Relaxed structures from a DFT study of the aqueous cleavage of the Hf-N bond of Hf(NH2)3-NHHf(NH2)3 (a cluster model of a nitrogen-rich nitride of Hf) by HF; 3 further explicit waters

They can include metastable forms and fragments. Learned potentials proposed many of the starting structures.

The reactants' complex (1 F, 20 H, 2 Hf, 7 N and 3 O atoms, singlet), relaxed in B3LYP-D4 in a continuum of water:
33
pbc="F F F"
N 0.093 2.007 -1.915
Hf -1.166 1.327 0.139
N -3.03 1.942 -1.191
N -1.368 -0.588 -1.237
N 0.856 0.489 0.712
Hf 1.114 -1.752 1.164
N 2.486 -2.887 2.238
N 2.34 -1.604 -0.812
N -0.157 -1.026 2.987
F 0.892 -0.506 -2.87
O -2.109 0.639 1.61
O -0.921 3.278 0.708
O -0.202 -2.86 0.475
H 0.877 2.625 -1.692
H 0.488 1.162 -2.371
H -3.778 1.243 -1.168
H -2.809 2.094 -2.179
H -2.257 -0.69 -1.732
H -1.24 -1.439 -0.671
H 1.564 0.803 0.042
H 3.299 -2.516 2.734
H 2.473 -3.899 2.374
H -0.457 2.499 -2.623
H 2.64 -2.533 -1.121
H -0.937 -0.439 2.621
H -0.569 -1.803 3.51
H 1.797 -1.181 -1.604
H 0.359 -0.459 3.666
H -0.609 -0.615 -1.948
H -0.513 3.941 0.135
H 1.091 0.987 1.58
H -3.444 2.816 -0.851
H 3.196 -1.052 -0.708

The products' complex (1 F, 20 H, 2 Hf, 7 N and 3 O atoms, singlet), relaxed in B3LYP-D4 in a continuum of water:
33
pbc="F F F"
N 0.511 0.913 -1.544
Hf -1.312 0.964 0.048
N -2.436 0.93 -2.083
N -1.284 3.399 -0.599
N -3.016 1.598 1.121
Hf 2.48 -1.787 0.611
N 3.723 -2.38 2.188
N 0.576 -1.944 1.96
N 0.744 -2.454 -0.856
F 3.615 -2.431 -0.949
O -1.461 -0.923 0.187
O 0.215 1.413 1.352
O 2.568 0.069 0.543
H 0.748 1.808 -1.978
H 0.393 0.245 -2.31
H -3.441 0.788 -1.954
H -2.111 0.155 -2.667
H -2.168 3.731 -0.994
H -0.555 3.666 -1.265
H -3.689 0.99 1.59
H 3.902 -3.345 2.473
H 4.2 -1.766 2.849
H 1.339 0.612 -1.005
H 0.693 -1.418 2.83
H 0.975 -2.258 -1.834
H -0.132 -1.94 -0.621
H -0.249 -1.551 1.458
H 0.534 -3.455 -0.806
H -1.119 3.963 0.24
H 1.077 0.971 1.177
H -3.328 2.56 1.255
H -2.337 1.777 -2.649
H 0.342 -2.902 2.233

An intermediate (1 F, 20 H, 2 Hf, 7 N and 3 O atoms, singlet), relaxed in B3LYP-D4 in a continuum of water:
33
pbc="F F F"
N 0.939 -1.867 -1.334
Hf 0.869 -1.896 1.04
N 0.323 -4.151 0.486
N -1.517 -1.509 0.424
N 0.77 0.353 1.124
Hf 0.535 1.805 -0.63
N -1.416 1.163 -1.198
N -0.906 3.094 1.013
N 0.293 3.798 -1.919
F 1.976 2.99 0.273
O 2.718 -2.133 1.184
O 0.12 -2.287 2.911
O 1.515 0.875 -1.947
H 0.072 -2.127 -1.809
H 1.175 -0.897 -1.644
H -0.645 -4.277 0.179
H 0.446 -4.761 1.3
H -1.57 -0.62 -0.107
H -2.11 -1.396 1.251
H 0 0.572 1.766
H -2.304 1.54 -0.865
H -1.613 0.648 -2.057
H 1.667 -2.484 -1.702
H -0.353 3.481 1.782
H -0.129 3.614 -2.833
H -0.289 4.512 -1.472
H -1.399 3.885 0.591
H 1.2 4.239 -2.098
H -1.965 -2.226 -0.151
H 0.704 -2.567 3.629
H 1.612 0.659 1.624
H 0.913 -4.539 -0.256
H -1.628 2.51 1.444

An intermediate (1 F, 20 H, 2 Hf, 7 N and 3 O atoms, singlet), relaxed in B3LYP-D4 in a continuum of water:
33
pbc="F F F"
N 2.289 -0.784 0.867
Hf 0.987 -1.47 -1.062
N 2.827 -0.248 -2.295
N 0.158 -1.545 -3.014
N 0.309 0.75 -0.709
Hf -0.695 1.494 1.127
N -2.706 0.984 -0.284
N -1.383 -0.604 1.877
N -2.338 2.133 2.738
F -0.929 3.406 0.518
O -0.401 -2.317 -0.095
O 2.44 -2.976 -1.166
O 0.831 1.513 2.207
H 2.37 -1.569 1.518
H 1.875 0.002 1.396
H 3.547 0.157 -1.69
H 3.316 -0.891 -2.923
H 0.582 -1.184 -3.87
H -0.758 -1.921 -3.262
H -0.231 0.976 -1.55
H -3.599 0.98 0.216
H -2.631 0.069 -0.739
H 3.247 -0.515 0.634
H -2.393 -0.731 1.97
H -2.168 3.089 3.064
H -3.296 2.121 2.377
H -1.044 -1.315 1.177
H -2.34 1.541 3.574
H -2.807 1.668 -1.039
H 2.264 -3.786 -0.669
H 1.167 1.305 -0.794
H 2.484 0.518 -2.88
H -0.975 -0.852 2.782
